Relaxed structures from a DFT study of Cl at the Σ13 (431)[-111] symmetric tilt grain boundary in bcc Mo

They can include metastable forms and reference structures, such as a clean host or a free molecule. Learned potentials proposed many of the starting structures, and made any amorphous part.

A periodic cell (ClMo159), relaxed in r2SCAN with the first 24 atoms held:
160
Lattice="10.9146 0 0 -4.5478 9.2756 0 0 0 25.2111" pbc="T T T"
Mo 1.447 1.663 0.618
Mo 4.175 1.663 0.618
Mo 6.904 1.663 0.618
Mo 9.633 1.663 0.618
Mo -2.049 4.208 0.898
Mo 0.68 4.208 0.898
Mo 3.409 4.208 0.898
Mo 6.138 4.208 0.898
Mo -2.865 6.838 1.715
Mo -0.137 6.838 1.715
Mo 2.592 6.838 1.715
Mo 5.321 6.838 1.715
Mo -0.591 2.2 23.496
Mo 2.138 2.2 23.496
Mo 4.866 2.2 23.496
Mo 7.595 2.2 23.496
Mo -4.323 8.845 24.313
Mo -1.594 8.845 24.313
Mo 1.135 8.845 24.313
Mo 3.864 8.845 24.313
Mo -0.827 6.301 24.593
Mo 1.902 6.301 24.593
Mo 4.63 6.301 24.593
Mo 7.359 6.301 24.593
Mo -3.894 9.237 2.323
Mo -1.167 9.238 2.327
Mo 1.563 9.238 2.325
Mo 4.291 9.239 2.326
Mo -0.271 2.508 2.94
Mo 2.458 2.507 2.941
Mo 5.185 2.509 2.94
Mo 7.914 2.508 2.942
Mo 7.058 4.964 3.449
Mo -1.129 4.965 3.451
Mo 1.601 4.965 3.452
Mo 4.327 4.964 3.451
Mo -2.064 7.467 4.161
Mo 0.671 7.463 4.155
Mo 3.396 7.466 4.156
Mo 6.127 7.461 4.152
Mo 1.572 0.69 4.773
Mo 4.302 0.691 4.767
Mo 7.027 0.691 4.768
Mo 9.761 0.687 4.769
Mo 0.648 3.192 5.37
Mo 3.374 3.19 5.374
Mo 6.101 3.193 5.374
Mo 8.833 3.192 5.371
Mo -0.234 5.674 5.963
Mo 2.494 5.672 5.969
Mo 5.223 5.679 5.958
Mo 7.954 5.675 5.966
Mo -3.894 8.185 6.643
Mo -1.159 8.179 6.622
Mo 1.556 8.183 6.63
Mo 4.287 8.181 6.626
Mo -0.237 1.395 7.215
Mo 2.499 1.391 7.218
Mo 5.223 1.391 7.223
Mo 7.954 1.393 7.22
Mo -1.154 3.894 7.828
Mo 1.564 3.901 7.828
Mo 4.289 3.888 7.836
Mo 7.021 3.886 7.821
Mo -2.071 6.387 8.44
Mo 0.66 6.397 8.448
Mo 3.382 6.388 8.44
Mo 6.102 6.375 8.428
Mo -3.001 8.875 9.101
Mo -0.286 8.903 9.139
Mo 2.462 8.893 9.123
Mo 5.179 8.884 9.139
Mo 0.693 2.065 9.62
Mo 3.409 2.1 9.645
Mo 8.865 2.083 9.645
Mo 6.142 2.077 9.656
Mo -0.234 4.628 10.311
Mo 2.479 4.625 10.305
Mo 5.225 4.624 10.278
Mo 7.962 4.599 10.266
Mo -1.267 6.997 10.873
Mo 4.175 7.027 10.889
Mo 6.909 6.974 10.862
Mo 1.464 7.05 10.885
Mo 10.631 0.304 11.573
Mo 5.231 0.41 11.637
Mo 7.886 0.377 11.663
Mo -1.007 2.888 11.99
Mo 1.724 2.915 12.009
Mo 7.19 2.941 11.997
Mo 4.483 2.96 11.989
Cl 2.068 0.512 12.534
Mo -3.321 7.573 13.213
Mo -0.526 7.644 13.197
Mo 2.187 7.632 13.221
Mo 4.905 7.624 13.214
Mo 0.22 5.123 13.438
Mo 2.938 5.081 13.456
Mo 5.68 5.087 13.494
Mo 8.418 5.088 13.458
Mo 6.518 2.471 14.341
Mo 9.239 2.475 14.348
Mo 1.052 2.523 14.401
Mo 3.811 2.526 14.381
Mo 7.54 0.055 14.937
Mo 2.104 0.062 15.005
Mo 4.835 0.07 14.953
Mo 10.254 0.061 14.953
Mo -1.552 6.783 15.535
Mo 1.172 6.785 15.536
Mo 3.904 6.784 15.549
Mo 6.641 6.781 15.528
Mo -0.704 4.336 16.065
Mo 2.019 4.341 16.07
Mo 4.757 4.33 16.059
Mo 7.49 4.328 16.063
Mo 0.234 1.821 16.794
Mo 2.974 1.828 16.799
Mo 5.702 1.817 16.788
Mo 8.423 1.819 16.779
Mo -3.399 8.59 17.395
Mo -0.667 8.589 17.389
Mo 2.059 8.589 17.384
Mo 4.791 8.588 17.377
Mo -2.481 6.09 17.979
Mo 0.246 6.089 17.982
Mo 2.978 6.091 17.981
Mo 5.707 6.086 17.989
Mo -1.602 3.599 18.579
Mo 1.128 3.602 18.584
Mo 3.858 3.6 18.582
Mo 6.587 3.599 18.578
Mo 7.523 1.08 19.249
Mo 2.065 1.081 19.255
Mo 4.795 1.08 19.255
Mo 10.247 1.081 19.251
Mo -1.606 7.865 19.839
Mo 1.123 7.867 19.838
Mo 3.85 7.867 19.837
Mo 6.58 7.866 19.836
Mo -0.687 5.364 20.439
Mo 2.042 5.362 20.44
Mo 4.772 5.363 20.438
Mo 7.502 5.362 20.442
Mo 0.227 2.856 21.057
Mo 2.958 2.858 21.059
Mo 5.685 2.857 21.056
Mo 8.414 2.856 21.056
Mo 1.158 0.348 21.759
Mo 3.888 0.347 21.759
Mo 6.617 0.347 21.759
Mo 9.344 0.347 21.759
Mo -2.534 7.164 22.27
Mo 0.195 7.164 22.272
Mo 2.923 7.164 22.269
Mo 5.651 7.163 22.27
Mo -1.617 4.612 22.886
Mo 1.111 4.611 22.883
Mo 3.841 4.611 22.887
Mo 6.57 4.61 22.883

A slab (ClMo160), relaxed in r2SCAN with the first 24 atoms held:
161
Lattice="10.9146 0 0 -4.5478 9.2756 0 0 0 36.94" pbc="T T F"
Mo -0.585 2.224 16.757
Mo 2.144 2.224 16.757
Mo 4.873 2.224 16.757
Mo 7.601 2.224 16.757
Mo -4.319 8.871 17.565
Mo -1.59 8.871 17.565
Mo 1.139 8.871 17.565
Mo 3.868 8.871 17.565
Mo -0.819 6.332 17.856
Mo 1.911 6.332 17.856
Mo 4.639 6.332 17.856
Mo 7.368 6.332 17.856
Mo 1.452 1.682 19.084
Mo 4.18 1.682 19.084
Mo 6.909 1.682 19.084
Mo 9.638 1.682 19.084
Mo -2.052 4.222 19.363
Mo 0.677 4.222 19.363
Mo 3.405 4.222 19.363
Mo 6.134 4.222 19.363
Mo -2.862 6.845 20.187
Mo -0.134 6.845 20.187
Mo 2.595 6.845 20.187
Mo 5.324 6.845 20.187
Mo -3.422 7.447 6.495
Mo -0.693 7.447 6.495
Mo 2.035 7.447 6.495
Mo 4.764 7.447 6.495
Mo 0.179 5.028 7.018
Mo 2.908 5.028 7.018
Mo 5.637 5.028 7.018
Mo 8.365 5.028 7.018
Mo 1.141 2.526 7.618
Mo 3.87 2.526 7.618
Mo 6.598 2.526 7.618
Mo 9.327 2.526 7.618
Mo 2.033 0.051 8.11
Mo 4.762 0.051 8.11
Mo 7.49 0.051 8.11
Mo 10.219 0.051 8.11
Mo -1.567 6.812 8.77
Mo 1.161 6.812 8.77
Mo 3.89 6.812 8.77
Mo 6.619 6.812 8.77
Mo -0.68 4.31 9.372
Mo 2.048 4.31 9.372
Mo 4.777 4.31 9.372
Mo 7.506 4.31 9.372
Mo 0.263 1.811 9.999
Mo 2.992 1.811 9.999
Mo 5.72 1.811 9.999
Mo 8.449 1.811 9.999
Mo -3.395 8.609 10.602
Mo -0.666 8.609 10.602
Mo 2.062 8.609 10.602
Mo 4.791 8.609 10.602
Mo -2.492 6.096 11.257
Mo 0.236 6.096 11.257
Mo 2.965 6.096 11.257
Mo 5.694 6.096 11.257
Mo -1.598 3.587 11.849
Mo 1.131 3.587 11.849
Mo 3.86 3.587 11.849
Mo 6.588 3.587 11.849
Mo 2.063 1.083 12.498
Mo 4.792 1.083 12.498
Mo 7.52 1.083 12.498
Mo 10.249 1.083 12.498
Mo -1.614 7.886 13.09
Mo 1.115 7.886 13.09
Mo 3.844 7.886 13.09
Mo 6.572 7.886 13.09
Mo -0.674 5.379 13.701
Mo 2.054 5.379 13.701
Mo 4.783 5.379 13.701
Mo 7.511 5.379 13.701
Mo 0.237 2.873 14.312
Mo 2.965 2.873 14.312
Mo 5.694 2.873 14.312
Mo 8.422 2.873 14.312
Mo 1.164 0.369 15.008
Mo 3.892 0.369 15.008
Mo 6.621 0.368 15.008
Mo 9.35 0.368 15.008
Mo -2.529 7.182 15.521
Mo 0.2 7.182 15.522
Mo 2.928 7.182 15.522
Mo 5.657 7.182 15.521
Mo -1.609 4.632 16.149
Mo 1.12 4.632 16.149
Mo 3.849 4.631 16.149
Mo 6.577 4.632 16.149
Mo -3.887 9.254 20.79
Mo -1.161 9.256 20.794
Mo 1.568 9.255 20.794
Mo 4.298 9.256 20.796
Mo -0.262 2.533 21.415
Mo 2.466 2.532 21.416
Mo 5.194 2.532 21.416
Mo 7.922 2.533 21.415
Mo -1.116 4.992 21.93
Mo 1.613 4.991 21.93
Mo 4.342 4.992 21.933
Mo 7.071 4.991 21.932
Mo -2.043 7.496 22.629
Mo 0.685 7.497 22.629
Mo 3.412 7.494 22.628
Mo 6.143 7.496 22.629
Mo 1.59 0.729 23.239
Mo 4.321 0.727 23.238
Mo 7.048 0.727 23.238
Mo 9.775 0.724 23.23
Mo 0.654 3.232 23.847
Mo 3.383 3.235 23.849
Mo 6.11 3.232 23.85
Mo 8.841 3.231 23.849
Mo -0.218 5.705 24.441
Mo 2.512 5.705 24.443
Mo 5.239 5.703 24.442
Mo 7.965 5.705 24.441
Mo -3.876 8.211 25.089
Mo -1.15 8.21 25.091
Mo 1.579 8.211 25.092
Mo 4.311 8.211 25.092
Mo -0.219 1.446 25.692
Mo 2.512 1.445 25.681
Mo 5.23 1.446 25.686
Mo 7.962 1.446 25.684
Mo -1.137 3.963 26.332
Mo 1.6 3.956 26.337
Mo 4.328 3.956 26.343
Mo 7.057 3.959 26.337
Mo -2.014 6.439 26.944
Mo 0.712 6.436 26.94
Mo 3.444 6.435 26.94
Mo 6.173 6.439 26.947
Mo -2.961 8.939 27.572
Mo -0.231 8.938 27.569
Mo 2.497 8.932 27.566
Mo 5.219 8.928 27.567
Mo 0.659 2.151 28.121
Mo 3.405 2.164 28.194
Mo 6.154 2.161 28.167
Mo 8.882 2.159 28.163
Mo 2.458 4.649 28.82
Mo -0.236 4.655 28.824
Mo 5.201 4.659 28.84
Mo 7.928 4.666 28.834
Mo -1.134 7.143 29.312
Mo 1.591 7.14 29.313
Mo 4.314 7.141 29.323
Mo 7.041 7.146 29.32
Mo 2.438 0.406 29.894
Mo 5.184 0.382 29.915
Mo 7.905 0.385 29.917
Mo 10.648 0.403 29.911
Mo 7.019 2.795 30.45
Mo -1.085 2.803 30.454
Mo 4.359 2.797 30.513
Mo 1.53 2.845 30.551
Cl 2.958 3.261 32.492

A slab (ClMo160), relaxed in r2SCAN with the first 24 atoms held:
161
Lattice="10.9146 0 0 -4.5478 9.2756 0 0 0 36.94" pbc="T T F"
Mo -0.585 2.224 16.757
Mo 2.144 2.224 16.757
Mo 4.873 2.224 16.757
Mo 7.601 2.224 16.757
Mo -4.319 8.871 17.565
Mo -1.59 8.871 17.565
Mo 1.139 8.871 17.565
Mo 3.868 8.871 17.565
Mo -0.819 6.332 17.856
Mo 1.911 6.332 17.856
Mo 4.639 6.332 17.856
Mo 7.368 6.332 17.856
Mo 1.452 1.682 19.084
Mo 4.18 1.682 19.084
Mo 6.909 1.682 19.084
Mo 9.638 1.682 19.084
Mo -2.052 4.222 19.363
Mo 0.677 4.222 19.363
Mo 3.405 4.222 19.363
Mo 6.134 4.222 19.363
Mo -2.862 6.845 20.187
Mo -0.134 6.845 20.187
Mo 2.595 6.845 20.187
Mo 5.324 6.845 20.187
Mo -3.419 7.452 6.494
Mo -0.691 7.452 6.494
Mo 2.038 7.452 6.494
Mo 4.766 7.452 6.494
Mo 0.182 5.032 7.016
Mo 2.911 5.032 7.017
Mo 5.639 5.032 7.017
Mo 8.368 5.033 7.017
Mo 1.144 2.531 7.617
Mo 3.872 2.531 7.617
Mo 6.601 2.531 7.617
Mo 9.33 2.531 7.617
Mo 2.036 0.056 8.109
Mo 4.764 0.056 8.109
Mo 7.493 0.056 8.109
Mo 10.222 0.056 8.109
Mo -1.565 6.817 8.768
Mo 1.164 6.817 8.768
Mo 3.892 6.817 8.768
Mo 6.621 6.817 8.768
Mo -0.678 4.314 9.371
Mo 2.051 4.315 9.371
Mo 4.78 4.314 9.371
Mo 7.508 4.315 9.371
Mo 0.265 1.815 9.998
Mo 2.994 1.815 9.998
Mo 5.723 1.815 9.998
Mo 8.451 1.815 9.998
Mo -3.393 8.613 10.601
Mo -0.664 8.613 10.601
Mo 2.064 8.613 10.601
Mo 4.793 8.613 10.601
Mo -2.49 6.1 11.256
Mo 0.238 6.1 11.256
Mo 2.967 6.1 11.256
Mo 5.695 6.1 11.256
Mo -1.596 3.59 11.849
Mo 1.133 3.59 11.849
Mo 3.861 3.59 11.849
Mo 6.59 3.59 11.849
Mo 2.065 1.086 12.498
Mo 4.793 1.086 12.498
Mo 7.522 1.085 12.498
Mo 10.251 1.085 12.498
Mo -1.612 7.888 13.09
Mo 1.117 7.888 13.089
Mo 3.845 7.888 13.09
Mo 6.574 7.888 13.09
Mo -0.673 5.381 13.7
Mo 2.056 5.381 13.7
Mo 4.784 5.381 13.7
Mo 7.513 5.381 13.7
Mo 0.238 2.875 14.311
Mo 2.966 2.875 14.312
Mo 5.695 2.875 14.311
Mo 8.424 2.875 14.311
Mo 1.165 0.37 15.007
Mo 3.893 0.37 15.007
Mo 6.622 0.37 15.008
Mo 9.351 0.37 15.007
Mo -2.528 7.184 15.521
Mo 0.2 7.184 15.522
Mo 2.929 7.184 15.521
Mo 5.658 7.183 15.521
Mo -1.609 4.632 16.148
Mo 1.12 4.632 16.149
Mo 3.849 4.632 16.149
Mo 6.578 4.632 16.148
Mo -3.889 9.256 20.793
Mo -1.16 9.255 20.794
Mo 1.568 9.256 20.792
Mo 4.297 9.256 20.793
Mo -0.262 2.533 21.416
Mo 2.467 2.533 21.416
Mo 5.196 2.533 21.416
Mo 7.924 2.533 21.416
Mo -1.115 4.993 21.928
Mo 1.615 4.994 21.931
Mo 4.344 4.992 21.929
Mo 7.071 4.993 21.932
Mo -2.043 7.501 22.63
Mo 0.685 7.498 22.632
Mo 3.414 7.501 22.631
Mo 6.143 7.498 22.63
Mo 1.593 0.73 23.237
Mo 4.323 0.729 23.24
Mo 7.048 0.73 23.239
Mo 9.777 0.73 23.239
Mo 0.653 3.237 23.847
Mo 3.385 3.236 23.849
Mo 6.112 3.234 23.848
Mo 8.839 3.235 23.849
Mo -0.217 5.714 24.442
Mo 2.514 5.709 24.437
Mo 5.24 5.71 24.439
Mo 7.971 5.707 24.438
Mo -3.879 8.214 25.089
Mo -1.15 8.216 25.091
Mo 1.58 8.213 25.099
Mo 4.306 8.216 25.092
Mo 2.504 1.447 25.681
Mo 5.236 1.443 25.69
Mo 7.958 1.446 25.688
Mo -0.224 1.45 25.678
Mo -1.13 3.96 26.339
Mo 1.602 3.962 26.33
Mo 4.333 3.955 26.331
Mo 7.058 3.966 26.332
Mo -2.016 6.446 26.945
Mo 0.713 6.429 26.929
Mo 3.439 6.439 26.94
Mo 6.171 6.442 26.932
Mo -2.962 8.947 27.561
Mo -0.222 8.936 27.586
Mo 2.497 8.935 27.589
Mo 5.225 8.945 27.569
Mo 0.703 2.17 28.167
Mo 3.427 2.17 28.161
Mo 6.172 2.151 28.19
Mo 8.899 2.177 28.156
Mo -0.242 4.685 28.821
Mo 2.486 4.692 28.822
Mo 5.222 4.673 28.817
Mo 7.944 4.675 28.83
Mo 1.621 7.128 29.348
Mo 4.373 7.115 29.303
Mo -1.158 7.16 29.306
Mo 7.048 7.159 29.325
Mo 2.453 0.381 29.924
Mo 10.615 0.384 29.928
Mo 7.953 0.348 29.971
Mo 5.107 0.441 29.987
Mo -1.166 2.811 30.435
Mo 1.57 2.8 30.436
Mo 4.294 2.827 30.449
Mo 7.043 2.823 30.436
Cl 1.901 8.382 31.616

A slab (ClMo160), relaxed in r2SCAN with the first 24 atoms held:
161
Lattice="10.9146 0 0 -4.5478 9.2756 0 0 0 36.94" pbc="T T F"
Mo -0.585 2.224 16.757
Mo 2.144 2.224 16.757
Mo 4.873 2.224 16.757
Mo 7.601 2.224 16.757
Mo -4.319 8.871 17.565
Mo -1.59 8.871 17.565
Mo 1.139 8.871 17.565
Mo 3.868 8.871 17.565
Mo -0.819 6.332 17.856
Mo 1.911 6.332 17.856
Mo 4.639 6.332 17.856
Mo 7.368 6.332 17.856
Mo 1.452 1.682 19.084
Mo 4.18 1.682 19.084
Mo 6.909 1.682 19.084
Mo 9.638 1.682 19.084
Mo -2.052 4.222 19.363
Mo 0.677 4.222 19.363
Mo 3.405 4.222 19.363
Mo 6.134 4.222 19.363
Mo -2.862 6.845 20.187
Mo -0.134 6.845 20.187
Mo 2.595 6.845 20.187
Mo 5.324 6.845 20.187
Mo -3.422 7.448 6.494
Mo -0.693 7.448 6.495
Mo 2.036 7.448 6.494
Mo 4.764 7.448 6.495
Mo 0.18 5.029 7.017
Mo 2.908 5.029 7.017
Mo 5.637 5.029 7.017
Mo 8.366 5.029 7.017
Mo 1.141 2.527 7.618
Mo 3.87 2.527 7.618
Mo 6.599 2.527 7.618
Mo 9.328 2.527 7.618
Mo 2.034 0.052 8.109
Mo 4.762 0.052 8.11
Mo 7.491 0.052 8.109
Mo 10.219 0.052 8.109
Mo -1.567 6.813 8.769
Mo 1.162 6.813 8.769
Mo 3.89 6.813 8.769
Mo 6.619 6.813 8.769
Mo -0.68 4.311 9.372
Mo 2.049 4.311 9.372
Mo 4.778 4.311 9.372
Mo 7.506 4.311 9.372
Mo 0.263 1.812 9.998
Mo 2.992 1.812 9.998
Mo 5.721 1.812 9.998
Mo 8.449 1.812 9.998
Mo -3.395 8.61 10.602
Mo -0.666 8.61 10.602
Mo 2.063 8.61 10.602
Mo 4.791 8.609 10.602
Mo -2.492 6.097 11.256
Mo 0.237 6.097 11.256
Mo 2.965 6.097 11.256
Mo 5.694 6.097 11.256
Mo -1.597 3.587 11.849
Mo 1.131 3.587 11.849
Mo 3.86 3.587 11.849
Mo 6.589 3.587 11.849
Mo 2.063 1.083 12.498
Mo 4.792 1.083 12.498
Mo 7.52 1.083 12.498
Mo 10.249 1.083 12.498
Mo -1.613 7.886 13.09
Mo 1.115 7.886 13.09
Mo 3.844 7.886 13.09
Mo 6.573 7.886 13.09
Mo -0.674 5.38 13.701
Mo 2.054 5.38 13.701
Mo 4.783 5.38 13.701
Mo 7.512 5.38 13.701
Mo 0.237 2.874 14.312
Mo 2.966 2.874 14.312
Mo 5.694 2.874 14.312
Mo 8.423 2.874 14.312
Mo 1.164 0.369 15.008
Mo 3.892 0.369 15.008
Mo 6.621 0.369 15.008
Mo 9.35 0.369 15.008
Mo -2.529 7.183 15.521
Mo 0.2 7.183 15.522
Mo 2.928 7.183 15.521
Mo 5.657 7.183 15.521
Mo -1.609 4.632 16.149
Mo 1.12 4.631 16.149
Mo 3.849 4.632 16.149
Mo 6.577 4.632 16.149
Mo -3.889 9.256 20.794
Mo -1.16 9.256 20.794
Mo 1.57 9.257 20.796
Mo 4.299 9.254 20.79
Mo -0.262 2.532 21.416
Mo 2.466 2.532 21.416
Mo 5.194 2.533 21.415
Mo 7.924 2.533 21.415
Mo -1.115 4.992 21.93
Mo 1.614 4.992 21.933
Mo 4.342 4.992 21.932
Mo 7.071 4.992 21.93
Mo -2.043 7.497 22.629
Mo 0.684 7.495 22.628
Mo 3.414 7.496 22.629
Mo 6.143 7.497 22.629
Mo 1.593 0.727 23.238
Mo 4.32 0.727 23.238
Mo 7.047 0.725 23.23
Mo 9.776 0.729 23.239
Mo 0.655 3.236 23.849
Mo 3.382 3.233 23.85
Mo 6.112 3.232 23.849
Mo 8.841 3.233 23.847
Mo -0.217 5.706 24.443
Mo 2.511 5.704 24.442
Mo 5.237 5.706 24.441
Mo 7.969 5.706 24.441
Mo -3.878 8.211 25.091
Mo -1.149 8.212 25.092
Mo 1.583 8.211 25.092
Mo 4.311 8.211 25.089
Mo -0.216 1.446 25.681
Mo 2.502 1.447 25.686
Mo 5.234 1.447 25.684
Mo 7.968 1.447 25.692
Mo -1.128 3.957 26.338
Mo 1.6 3.957 26.343
Mo 4.33 3.96 26.337
Mo 7.05 3.964 26.332
Mo -2.016 6.438 26.94
Mo 0.716 6.436 26.94
Mo 3.446 6.44 26.947
Mo 6.173 6.44 26.944
Mo -2.959 8.939 27.569
Mo -0.23 8.933 27.565
Mo 2.491 8.929 27.567
Mo 5.226 8.94 27.572
Mo 8.846 2.152 28.121
Mo 0.677 2.166 28.195
Mo 3.426 2.162 28.167
Mo 6.154 2.161 28.164
Mo -0.269 4.65 28.821
Mo 2.474 4.661 28.84
Mo 5.202 4.667 28.835
Mo 7.95 4.657 28.824
Mo -1.136 7.142 29.313
Mo 1.586 7.143 29.323
Mo 4.313 7.148 29.32
Mo 7.054 7.145 29.313
Mo 2.456 0.384 29.915
Mo 5.178 0.386 29.917
Mo 7.92 0.405 29.911
Mo 10.625 0.406 29.895
Mo 4.29 2.797 30.45
Mo 1.631 2.8 30.513
Mo 7.101 2.805 30.453
Mo -1.198 2.848 30.551
Cl 0.233 3.27 32.49

A slab (ClMo160), relaxed in r2SCAN with the first 24 atoms held:
161
Lattice="10.9146 0 0 -4.5478 9.2756 0 0 0 36.94" pbc="T T F"
Mo -0.585 2.224 16.757
Mo 2.144 2.224 16.757
Mo 4.873 2.224 16.757
Mo 7.601 2.224 16.757
Mo -4.319 8.871 17.565
Mo -1.59 8.871 17.565
Mo 1.139 8.871 17.565
Mo 3.868 8.871 17.565
Mo -0.819 6.332 17.856
Mo 1.911 6.332 17.856
Mo 4.639 6.332 17.856
Mo 7.368 6.332 17.856
Mo 1.452 1.682 19.084
Mo 4.18 1.682 19.084
Mo 6.909 1.682 19.084
Mo 9.638 1.682 19.084
Mo -2.052 4.222 19.363
Mo 0.677 4.222 19.363
Mo 3.405 4.222 19.363
Mo 6.134 4.222 19.363
Mo -2.862 6.845 20.187
Mo -0.134 6.845 20.187
Mo 2.595 6.845 20.187
Mo 5.324 6.845 20.187
Mo -3.421 7.449 6.495
Mo -0.693 7.449 6.495
Mo 2.036 7.449 6.495
Mo 4.765 7.449 6.495
Mo 0.18 5.03 7.017
Mo 2.909 5.03 7.017
Mo 5.638 5.03 7.017
Mo 8.366 5.03 7.017
Mo 1.142 2.528 7.618
Mo 3.87 2.528 7.618
Mo 6.599 2.528 7.618
Mo 9.328 2.528 7.618
Mo 2.034 0.053 8.11
Mo 4.763 0.053 8.11
Mo 7.491 0.053 8.11
Mo 10.22 0.053 8.11
Mo -1.567 6.814 8.769
Mo 1.162 6.814 8.769
Mo 3.891 6.814 8.769
Mo 6.619 6.814 8.769
Mo -0.679 4.312 9.372
Mo 2.049 4.312 9.372
Mo 4.778 4.312 9.372
Mo 7.507 4.312 9.372
Mo 0.264 1.813 9.998
Mo 2.993 1.813 9.998
Mo 5.721 1.813 9.998
Mo 8.45 1.813 9.998
Mo -3.394 8.61 10.602
Mo -0.666 8.61 10.602
Mo 2.063 8.61 10.602
Mo 4.792 8.61 10.602
Mo -2.492 6.098 11.256
Mo 0.237 6.098 11.256
Mo 2.966 6.098 11.256
Mo 5.694 6.098 11.256
Mo -1.597 3.588 11.849
Mo 1.131 3.588 11.849
Mo 3.86 3.588 11.849
Mo 6.589 3.588 11.849
Mo 2.063 1.084 12.498
Mo 4.792 1.084 12.498
Mo 7.521 1.084 12.498
Mo 10.249 1.084 12.498
Mo -1.613 7.887 13.09
Mo 1.115 7.887 13.09
Mo 3.844 7.887 13.09
Mo 6.573 7.887 13.09
Mo -0.674 5.38 13.701
Mo 2.055 5.38 13.701
Mo 4.783 5.38 13.701
Mo 7.512 5.38 13.701
Mo 0.237 2.874 14.312
Mo 2.966 2.874 14.312
Mo 5.694 2.874 14.312
Mo 8.423 2.874 14.312
Mo 1.164 0.369 15.007
Mo 3.893 0.37 15.008
Mo 6.621 0.369 15.007
Mo 9.35 0.369 15.008
Mo -2.529 7.183 15.521
Mo 0.2 7.183 15.521
Mo 2.928 7.183 15.521
Mo 5.657 7.183 15.521
Mo -1.609 4.632 16.148
Mo 1.12 4.632 16.149
Mo 3.848 4.632 16.148
Mo 6.577 4.632 16.149
Mo -3.889 9.255 20.793
Mo -1.161 9.255 20.794
Mo 1.567 9.256 20.793
Mo 4.297 9.255 20.793
Mo -0.263 2.532 21.416
Mo 2.466 2.531 21.417
Mo 5.194 2.532 21.417
Mo 7.924 2.531 21.416
Mo -1.115 4.991 21.93
Mo 1.614 4.991 21.93
Mo 4.342 4.991 21.93
Mo 7.071 4.99 21.931
Mo -2.043 7.497 22.629
Mo 0.685 7.496 22.63
Mo 3.413 7.496 22.628
Mo 6.142 7.498 22.631
Mo 1.591 0.729 23.24
Mo 4.32 0.728 23.241
Mo 7.048 0.727 23.24
Mo 9.779 0.727 23.239
Mo 0.656 3.231 23.849
Mo 6.109 3.234 23.847
Mo 8.841 3.233 23.85
Mo 3.38 3.232 23.851
Mo -0.215 5.705 24.439
Mo 2.511 5.704 24.441
Mo 5.239 5.706 24.439
Mo 7.968 5.706 24.439
Mo -3.876 8.209 25.089
Mo -1.152 8.213 25.09
Mo 1.578 8.211 25.089
Mo 4.31 8.21 25.094
Mo -0.225 1.441 25.689
Mo 2.5 1.445 25.691
Mo 5.23 1.446 25.684
Mo 7.959 1.444 25.679
Mo -1.125 3.956 26.332
Mo 1.601 3.957 26.342
Mo 4.331 3.961 26.338
Mo 7.057 3.958 26.333
Mo -2.012 6.435 26.934
Mo 0.715 6.439 26.938
Mo 3.441 6.435 26.941
Mo 6.171 6.439 26.942
Mo -2.963 8.933 27.585
Mo -0.236 8.938 27.564
Mo 2.496 8.94 27.565
Mo 5.209 8.933 27.558
Mo 0.7 2.154 28.178
Mo 3.418 2.161 28.183
Mo 6.155 2.159 28.164
Mo 8.879 2.167 28.165
Mo -0.228 4.671 28.826
Mo 2.48 4.7 28.834
Mo 5.209 4.674 28.829
Mo 7.951 4.675 28.818
Mo -1.144 7.145 29.322
Mo 7.049 7.141 29.297
Mo 1.586 7.166 29.323
Mo 4.321 7.157 29.31
Mo 5.167 0.39 29.926
Mo 7.927 0.381 29.93
Mo 10.595 0.413 29.948
Mo 2.514 0.323 29.973
Mo 1.565 2.791 30.44
Mo 4.311 2.819 30.443
Mo 7.028 2.793 30.447
Mo -1.228 2.86 30.446
Cl 1.186 0.742 32.063
